Relaxed structures from a DFT study of a vacancy of O next to interstitial H in Al2O3 (C2/m); at a 3-fold site of O

They can include metastable forms, forms that only their symmetry keeps from distorting, and reference structures, such as a clean host or a free molecule. Many lattices were held, and may come from another functional. Learned potentials proposed many of the starting structures, and made any amorphous part.

A supercell with the defect (40 Al, 1 H and 59 O atoms, charge -1), relaxed in r2SCAN:
100
Lattice="4.5511 -7.275 5.4425 -4.5511 -7.275 -5.4425 2.7066 0 -10.9108" pbc="T T T"
Al -1.176 -7.283 -14.744
O -0.744 -7.284 -13.046
Al -1.104 -8.718 -11.897
Al -1.183 -5.82 -11.926
O 0.742 -11.645 -11.296
O 0.743 -8.74 -11.274
O 0.733 -5.82 -11.267
O 0.743 -2.901 -11.274
O -1.231 -7.296 -10.519
Al 0.611 -10.177 -9.916
Al 0.589 -7.269 -9.913
Al 0.59 -4.371 -9.913
O 2.457 -13.095 -9.602
O 2.458 -10.174 -9.613
O 2.433 -7.273 -9.583
O 2.433 -4.368 -9.582
O 2.458 -1.467 -9.614
Al 3.376 -11.633 -9.301
Al 3.376 -8.724 -9.299
Al -2.533 -7.281 -9.293
Al 3.367 -5.82 -9.292
Al 3.377 -2.917 -9.299
O 0.368 -11.6 -8.815
O 0.295 -8.729 -8.774
O 0.283 -5.821 -8.767
O 0.295 -2.912 -8.774
O 3.809 -11.632 -7.603
O 3.762 -8.736 -7.59
O -2.129 -7.274 -7.584
O 3.747 -5.82 -7.582
O 3.762 -2.905 -7.59
Al 0.741 -11.833 -7.057
Al 0.694 -8.785 -7.065
Al 0.696 -5.821 -7.063
Al 0.694 -2.856 -7.065
O 1.615 -10.251 -6.775
O 1.614 -7.296 -6.776
O 1.614 -4.345 -6.775
O 1.616 -1.391 -6.773
Al 3.447 -10.198 -6.455
Al -2.435 -8.733 -6.444
Al 3.459 -7.283 -6.448
Al -2.431 -5.82 -6.445
Al 3.46 -4.358 -6.448
O 5.293 -7.27 -5.853
O -0.605 -11.598 -5.756
O -0.607 -8.729 -5.82
O -0.602 -5.82 -5.819
O -0.607 -2.911 -5.82
O 3.321 -11.62 -5.076
O 3.309 -8.729 -5.095
O -2.588 -7.275 -5.085
O 3.303 -5.821 -5.074
O 3.309 -2.913 -5.094
Al -0.755 -10.199 -4.462
Al 5.162 -8.74 -4.474
Al -0.76 -7.283 -4.459
Al 5.148 -5.821 -4.454
Al -0.76 -4.359 -4.459
O 1.085 -13.096 -4.147
O 1.084 -10.178 -4.114
O 1.076 -7.285 -4.142
O 1.076 -4.355 -4.142
O 1.084 -1.463 -4.112
Al 2.019 -11.635 -3.851
Al 2.027 -8.728 -3.841
Al 1.991 -5.82 -3.843
Al 2.028 -2.913 -3.841
O 4.921 -7.317 -3.372
O -1.084 -11.647 -3.301
O -1.075 -8.738 -3.323
O -1.057 -5.821 -3.32
O -1.076 -2.903 -3.323
O 2.422 -11.641 -2.141
O 2.423 -8.725 -2.135
O 2.28 -5.82 -2.126
O 2.424 -2.916 -2.134
H 4.355 -5.822 -1.868
Al -0.664 -11.645 -1.607
Al -0.677 -8.737 -1.614
Al 5.292 -7.085 -1.614
Al -0.674 -5.821 -1.601
Al -0.677 -2.905 -1.614
O 0.282 -13.096 -1.325
O 0.273 -10.188 -1.331
O 0.252 -7.288 -1.306
O 0.252 -4.353 -1.305
O 0.273 -1.454 -1.33
Al 2.115 -10.182 -1.001
Al 2.116 -7.279 -0.988
Al 2.116 -4.362 -0.988
O 3.947 -7.318 -0.313
O 1.963 -11.642 0.357
O 1.95 -8.735 0.361
O 1.951 -5.821 0.375
O 1.951 -2.906 0.362
Al 3.796 -8.717 0.981
Al 3.782 -5.821 0.983
O 3.467 -7.27 2.141
Al 3.887 -7.272 3.835

A supercell with the defect (40 Al, 1 H and 59 O atoms, charge -1), relaxed in HSE06:
100
Lattice="4.5511 -7.275 5.4425 -4.5511 -7.275 -5.4425 2.7066 0 -10.9108" pbc="T T T"
Al -1.178 -7.283 -14.743
O -0.747 -7.284 -13.045
Al -1.105 -8.718 -11.897
Al -1.182 -5.82 -11.925
O 0.742 -11.645 -11.299
O 0.743 -8.741 -11.275
O 0.733 -5.821 -11.268
O 0.743 -2.9 -11.275
O -1.23 -7.296 -10.517
Al 0.613 -10.176 -9.916
Al 0.59 -7.269 -9.912
Al 0.591 -4.371 -9.912
O 2.459 -13.095 -9.602
O 2.46 -10.173 -9.614
O 2.434 -7.273 -9.583
O 2.434 -4.368 -9.583
O 2.46 -1.468 -9.615
Al 3.374 -11.633 -9.3
Al 3.375 -8.724 -9.298
Al -2.535 -7.281 -9.293
Al 3.365 -5.82 -9.291
Al 3.376 -2.917 -9.298
O 0.375 -11.6 -8.816
O 0.3 -8.729 -8.774
O 0.288 -5.82 -8.767
O 0.301 -2.912 -8.774
O 3.806 -11.632 -7.602
O 3.757 -8.736 -7.588
O -2.133 -7.274 -7.584
O 3.742 -5.82 -7.58
O 3.757 -2.905 -7.588
Al 0.743 -11.834 -7.057
Al 0.696 -8.786 -7.065
Al 0.698 -5.821 -7.063
Al 0.696 -2.855 -7.065
O 1.614 -10.252 -6.774
O 1.613 -7.296 -6.774
O 1.613 -4.345 -6.774
O 1.615 -1.389 -6.772
Al 3.446 -10.198 -6.455
Al -2.436 -8.733 -6.444
Al 3.459 -7.283 -6.447
Al -2.431 -5.82 -6.446
Al 3.459 -4.358 -6.447
O 5.293 -7.27 -5.856
O -0.606 -11.6 -5.758
O -0.607 -8.73 -5.822
O -0.603 -5.82 -5.821
O -0.607 -2.911 -5.822
O 3.322 -11.62 -5.074
O 3.309 -8.729 -5.092
O -2.587 -7.275 -5.083
O 3.303 -5.821 -5.07
O 3.31 -2.913 -5.092
Al -0.754 -10.2 -4.462
Al 5.164 -8.74 -4.474
Al -0.76 -7.283 -4.459
Al 5.15 -5.82 -4.453
Al -0.76 -4.358 -4.459
O 1.087 -13.096 -4.151
O 1.085 -10.178 -4.115
O 1.076 -7.285 -4.142
O 1.077 -4.355 -4.142
O 1.085 -1.464 -4.113
Al 2.016 -11.636 -3.851
Al 2.025 -8.728 -3.84
Al 1.989 -5.82 -3.842
Al 2.025 -2.913 -3.84
O 4.928 -7.316 -3.374
O -1.08 -11.647 -3.302
O -1.071 -8.739 -3.324
O -1.053 -5.821 -3.321
O -1.072 -2.902 -3.324
O 2.417 -11.642 -2.141
O 2.419 -8.725 -2.134
O 2.277 -5.82 -2.125
O 2.419 -2.916 -2.134
H 4.346 -5.821 -1.874
Al -0.662 -11.645 -1.608
Al -0.676 -8.737 -1.614
Al 5.294 -7.083 -1.614
Al -0.672 -5.821 -1.602
Al -0.676 -2.904 -1.614
O 0.281 -13.096 -1.324
O 0.272 -10.188 -1.33
O 0.25 -7.288 -1.305
O 0.25 -4.353 -1.305
O 0.272 -1.454 -1.33
Al 2.115 -10.183 -1.002
Al 2.115 -7.279 -0.987
Al 2.115 -4.362 -0.988
O 3.946 -7.317 -0.314
O 1.964 -11.641 0.359
O 1.951 -8.734 0.363
O 1.95 -5.821 0.378
O 1.952 -2.907 0.364
Al 3.797 -8.716 0.98
Al 3.783 -5.821 0.982
O 3.471 -7.27 2.141
Al 3.889 -7.272 3.835

A supercell with the defect (40 Al, 1 H and 59 O atoms, charge -1), relaxed in PBEsol:
100
Lattice="4.5511 -7.275 5.4425 -4.5511 -7.275 -5.4425 2.7066 0 -10.9108" pbc="T T T"
Al -1.173 -7.283 -14.741
O -0.723 -7.284 -13.042
Al -1.099 -8.719 -11.896
Al -1.184 -5.82 -11.924
O 0.744 -11.646 -11.285
O 0.745 -8.739 -11.265
O 0.733 -5.82 -11.26
O 0.745 -2.902 -11.265
O -1.232 -7.295 -10.527
Al 0.611 -10.176 -9.915
Al 0.59 -7.269 -9.914
Al 0.59 -4.372 -9.913
O 2.453 -13.095 -9.597
O 2.456 -10.173 -9.61
O 2.431 -7.272 -9.579
O 2.432 -4.368 -9.579
O 2.456 -1.469 -9.612
Al 3.38 -11.633 -9.297
Al 3.383 -8.723 -9.296
Al -2.53 -7.281 -9.293
Al 3.375 -5.82 -9.29
Al 3.384 -2.918 -9.296
O 0.353 -11.598 -8.81
O 0.278 -8.728 -8.776
O 0.266 -5.821 -8.77
O 0.278 -2.913 -8.776
O 3.831 -11.632 -7.599
O 3.782 -8.735 -7.586
O -2.114 -7.274 -7.583
O 3.766 -5.82 -7.578
O 3.783 -2.906 -7.586
Al 0.75 -11.837 -7.053
Al 0.69 -8.787 -7.066
Al 0.693 -5.82 -7.066
Al 0.69 -2.854 -7.066
O 1.621 -10.252 -6.776
O 1.618 -7.297 -6.778
O 1.618 -4.344 -6.778
O 1.622 -1.39 -6.774
Al 3.451 -10.197 -6.454
Al -2.435 -8.733 -6.445
Al 3.461 -7.282 -6.446
Al -2.43 -5.82 -6.446
Al 3.462 -4.359 -6.446
O -0.6 -11.598 -5.755
O -0.606 -8.729 -5.814
O 5.294 -7.27 -5.843
O -0.601 -5.82 -5.813
O -0.606 -2.912 -5.814
O 3.319 -11.621 -5.084
O 3.309 -8.729 -5.101
O -2.591 -7.274 -5.093
O 3.301 -5.821 -5.081
O 3.31 -2.912 -5.101
Al -0.757 -10.197 -4.463
Al 5.161 -8.74 -4.473
Al -0.764 -7.282 -4.461
Al -0.763 -4.359 -4.461
Al 5.144 -5.821 -4.448
O 1.082 -13.096 -4.153
O 1.079 -10.178 -4.112
O 1.071 -7.288 -4.143
O 1.071 -4.353 -4.143
O 1.08 -1.464 -4.11
Al 2.021 -11.635 -3.85
Al 2.031 -8.729 -3.84
Al 1.99 -5.82 -3.846
Al 2.032 -2.913 -3.84
O 4.907 -7.319 -3.367
O -1.104 -11.647 -3.306
O -1.095 -8.738 -3.326
O -1.073 -5.82 -3.324
O -1.096 -2.903 -3.327
O 2.437 -11.642 -2.14
O 2.439 -8.727 -2.133
O 2.287 -5.821 -2.129
O 2.44 -2.914 -2.133
H 4.327 -5.822 -1.872
Al -0.67 -11.645 -1.61
Al -0.682 -8.736 -1.616
Al 5.301 -7.081 -1.609
Al -0.677 -5.82 -1.603
Al -0.683 -2.905 -1.616
O 0.284 -13.096 -1.328
O 0.275 -10.188 -1.334
O 0.255 -7.288 -1.307
O 0.256 -4.352 -1.307
O 0.275 -1.453 -1.334
Al 2.115 -10.183 -1.002
Al 2.119 -7.28 -0.99
Al 2.12 -4.361 -0.991
O 3.951 -7.319 -0.311
O 1.96 -11.642 0.349
O 1.95 -8.735 0.352
O 1.951 -5.821 0.364
O 1.951 -2.906 0.353
Al 3.794 -8.719 0.98
Al 3.781 -5.821 0.977
O 3.447 -7.269 2.137
Al 3.881 -7.272 3.833

A supercell with the defect (40 Al, 1 H and 59 O atoms, charge -1), relaxed in RPBE:
100
Lattice="4.5511 -7.275 5.4425 -4.5511 -7.275 -5.4425 2.7066 0 -10.9108" pbc="T T T"
Al -1.174 -7.284 -14.741
O -0.714 -7.282 -13.047
Al -1.094 -8.719 -11.901
Al -1.201 -5.82 -11.931
O 0.748 -11.646 -11.282
O 0.749 -8.738 -11.265
O 0.735 -5.82 -11.259
O 0.748 -2.903 -11.265
O -1.241 -7.293 -10.531
Al 0.606 -10.177 -9.909
Al 0.584 -7.266 -9.912
Al 0.584 -4.374 -9.911
O 2.448 -13.095 -9.59
O 2.453 -10.172 -9.605
O 2.429 -7.272 -9.576
O 2.429 -4.369 -9.576
O 2.452 -1.469 -9.607
Al 3.378 -11.633 -9.297
Al 3.383 -8.722 -9.297
Al -2.531 -7.282 -9.293
Al 3.376 -5.82 -9.292
Al 3.384 -2.919 -9.297
O 0.338 -11.598 -8.801
O 0.262 -8.726 -8.772
O 0.249 -5.82 -8.765
O 0.262 -2.915 -8.771
O 3.838 -11.634 -7.604
O 3.798 -8.735 -7.592
O -2.1 -7.273 -7.588
O 3.782 -5.82 -7.584
O 3.798 -2.906 -7.592
Al 0.689 -8.787 -7.067
Al 0.693 -5.82 -7.066
Al 0.69 -2.853 -7.066
Al 0.762 -11.841 -7.049
O 1.625 -10.25 -6.779
O 1.621 -7.297 -6.784
O 1.621 -4.344 -6.783
O 1.626 -1.391 -6.778
Al 3.456 -10.198 -6.459
Al -2.431 -8.733 -6.451
Al 3.466 -7.282 -6.451
Al -2.427 -5.82 -6.45
Al 3.467 -4.359 -6.451
O -0.592 -11.596 -5.755
O -0.602 -8.728 -5.813
O 5.299 -7.27 -5.84
O -0.597 -5.82 -5.812
O -0.602 -2.913 -5.813
O 3.311 -11.623 -5.088
O 3.304 -8.729 -5.102
O -2.597 -7.274 -5.095
O 3.297 -5.821 -5.082
O 3.305 -2.913 -5.102
Al -0.762 -10.197 -4.459
Al 5.156 -8.74 -4.467
Al -0.769 -7.282 -4.456
Al -0.769 -4.359 -4.457
Al 5.139 -5.821 -4.44
O 1.081 -13.096 -4.156
O 1.076 -10.177 -4.106
O 1.068 -7.287 -4.139
O 1.068 -4.353 -4.138
O 1.077 -1.465 -4.105
Al 2.02 -11.635 -3.851
Al 2.031 -8.728 -3.841
Al 1.99 -5.821 -3.848
Al 2.033 -2.913 -3.84
O 4.891 -7.319 -3.358
O -1.118 -11.647 -3.302
O -1.111 -8.738 -3.321
O -1.09 -5.82 -3.319
O -1.112 -2.904 -3.322
O 2.451 -11.642 -2.146
O 2.456 -8.727 -2.139
O 2.309 -5.821 -2.136
O 2.457 -2.915 -2.139
H 4.356 -5.821 -1.856
Al -0.672 -11.644 -1.61
Al -0.682 -8.735 -1.616
Al 5.313 -7.075 -1.606
Al -0.681 -5.82 -1.602
Al -0.682 -2.906 -1.616
O 0.285 -13.096 -1.335
O 0.277 -10.188 -1.338
O 0.259 -7.287 -1.314
O 0.259 -4.354 -1.314
O 0.277 -1.454 -1.339
Al 2.12 -10.183 -1.008
Al 2.127 -7.28 -0.998
Al 2.127 -4.362 -0.998
O 3.96 -7.321 -0.312
O 1.954 -11.642 0.348
O 1.946 -8.734 0.35
O 1.948 -5.821 0.361
O 1.947 -2.907 0.351
Al 3.79 -8.719 0.984
Al 3.777 -5.821 0.979
O 3.433 -7.269 2.141
Al 3.88 -7.272 3.833

A supercell with the defect (76 Al, 1 H and 113 O atoms, charge -1), relaxed in r2SCAN:
190
Lattice="1.3533 11.64 -5.4554 -10.4556 5.82 -5.4297 3.1978 7.275 10.8979" pbc="T T T"
Al -8.439 14.55 -9.274
Al -8.433 17.456 -9.275
O -8.03 11.642 -7.562
O -8.031 14.555 -7.568
O -8.033 17.468 -7.567
Al -5.214 16.003 -7.055
Al -5.215 13.09 -7.043
O -4.279 11.632 -6.755
O -4.279 14.548 -6.758
Al -8.341 10.185 -6.429
Al -8.341 13.099 -6.429
Al -2.437 14.551 -6.443
Al -8.342 16.01 -6.431
O -6.508 10.18 -5.798
O -0.608 11.64 -5.816
O -6.509 13.095 -5.799
O -6.509 16.007 -5.809
O -6.506 18.917 -5.807
O -8.488 8.721 -5.07
O -2.596 10.186 -5.08
O -8.493 11.637 -5.071
O -2.593 13.095 -5.078
O -8.492 14.555 -5.075
O -2.587 16.003 -5.085
Al -0.764 10.187 -4.455
Al -6.66 5.811 -4.448
Al -6.661 8.726 -4.444
Al -6.668 11.639 -4.438
Al -0.759 13.099 -4.449
Al -6.664 14.551 -4.44
Al -6.659 17.462 -4.445
Al -6.664 20.378 -4.444
O -4.821 8.731 -4.12
O 1.077 10.186 -4.131
O -4.825 11.642 -4.119
O 1.086 13.09 -4.133
O -4.821 14.552 -4.12
O -4.822 17.451 -4.138
Al -3.883 7.276 -3.83
Al -3.887 10.188 -3.831
Al -3.886 13.097 -3.828
Al -3.875 16.005 -3.832
O -6.977 4.364 -3.305
O -6.974 7.271 -3.307
O -1.074 8.731 -3.325
O -6.973 10.179 -3.306
O -1.073 11.643 -3.318
O -6.977 13.095 -3.308
O -1.063 14.549 -3.32
O -6.976 16.008 -3.31
O -6.96 18.917 -3.303
O -6.975 21.827 -3.302
O -3.478 4.364 -2.124
O -3.487 7.277 -2.124
O -3.485 10.192 -2.127
O -3.485 13.095 -2.123
O -3.487 16.002 -2.123
O -3.629 18.913 -2.117
Al -0.662 5.827 -1.621
Al -6.566 7.274 -1.6
Al -0.661 8.741 -1.62
Al -6.578 10.183 -1.595
Al -0.663 11.667 -1.61
Al -6.604 13.092 -1.591
Al -0.667 14.614 -1.607
Al -6.585 15.997 -1.596
Al -6.548 18.915 -1.593
Al -6.574 21.831 -1.597
O 0.275 4.369 -1.332
O -5.628 5.819 -1.314
O 0.277 7.283 -1.335
O -5.63 8.731 -1.315
O 0.274 10.202 -1.337
O -5.645 11.643 -1.312
O 0.266 13.131 -1.326
O -5.648 14.54 -1.312
O 0.264 16.071 -1.319
O -5.647 17.44 -1.288
O -5.644 20.387 -1.285
Al -3.781 5.82 -0.983
Al -3.783 8.735 -0.984
Al -3.798 11.642 -0.985
Al 2.109 13.106 -0.999
Al -3.799 14.55 -0.984
Al -3.785 17.452 -0.977
Al -3.781 20.374 -0.977
O -1.956 2.905 -0.365
O -1.955 5.822 -0.389
O -1.957 8.735 -0.391
O -1.957 11.647 -0.366
O -1.963 14.545 -0.359
O -7.867 10.181 -0.347
O -7.886 13.093 -0.339
O -1.963 17.411 -0.299
O -3.943 7.277 0.387
O -3.944 10.19 0.368
O 1.967 11.651 0.358
O -3.951 13.091 0.374
O 1.959 14.547 0.365
O -3.963 15.988 0.379
O -3.952 18.914 0.387
O -3.958 21.839 0.378
Al -2.088 4.359 0.996
Al -2.102 7.277 1.014
Al -2.088 10.194 0.993
Al -8.026 11.647 1.007
Al -2.11 13.098 1
Al -2.114 16.013 0.999
Al -2.125 18.912 1.002
O -0.242 4.345 1.295
O -0.246 7.275 1.303
O -6.177 8.741 1.319
O -0.241 10.201 1.294
O -6.178 11.64 1.337
O -0.265 13.095 1.324
O -6.185 14.547 1.341
O -0.273 15.995 1.345
O -6.18 17.461 1.347
O -0.273 18.914 1.311
O -6.18 20.369 1.346
Al 0.68 2.899 1.613
Al 0.667 5.811 1.61
Al -5.257 7.277 1.619
Al 0.669 8.737 1.609
Al -5.232 10.188 1.622
Al 0.68 11.647 1.613
Al -5.242 13.095 1.623
Al 0.669 14.549 1.614
Al -5.247 16.002 1.626
Al 0.66 17.454 1.605
Al -5.239 18.914 1.631
O -2.332 5.78 2.095
O -2.333 8.772 2.093
O -2.416 11.643 2.132
O -2.426 14.547 2.139
O -2.437 17.459 2.161
O -2.436 20.365 2.161
O 1.07 2.916 3.322
O 1.102 5.812 3.307
O 1.103 8.735 3.308
O -4.837 10.185 3.33
O 1.071 11.631 3.321
O -4.837 13.095 3.331
O 1.07 14.54 3.322
O -4.836 16.003 3.333
O 1.062 17.458 3.318
O 1.063 20.367 3.318
H -2.908 7.274 3.603
Al -2.017 11.575 3.843
Al -2.015 14.522 3.843
Al -1.968 6.012 3.857
Al -1.968 8.537 3.854
Al -2.017 17.448 3.854
O -1.09 10.116 4.134
O -6.988 11.646 4.149
O -1.087 13.058 4.131
O -6.986 14.553 4.148
O -1.084 15.986 4.14
Al 0.65 7.273 4.428
Al 0.741 4.382 4.454
Al 0.74 10.166 4.454
Al -5.142 11.636 4.47
Al 0.757 13.081 4.455
Al -5.142 14.548 4.467
Al 0.757 15.999 4.453
Al 0.759 18.914 4.454
O 2.585 10.184 5.086
O -3.313 11.643 5.094
O 2.596 13.094 5.078
O -3.308 14.544 5.093
O 2.586 16.01 5.08
O -3.315 8.776 5.157
O 0.609 5.798 5.834
O 0.607 8.748 5.834
O 0.603 11.642 5.817
O -5.299 13.096 5.83
O 0.603 14.548 5.816
Al 2.426 8.722 6.436
Al 2.436 11.635 6.437
Al 2.438 14.547 6.436
Al -3.465 10.171 6.455
O -1.627 10.194 6.799
O -1.623 13.097 6.781
Al -0.694 8.734 7.061
Al -0.684 11.642 7.068
O 2.119 7.275 7.587
O 2.126 10.186 7.582
O 2.123 13.095 7.572
Al 2.53 7.279 9.289
Al 2.534 10.189 9.285
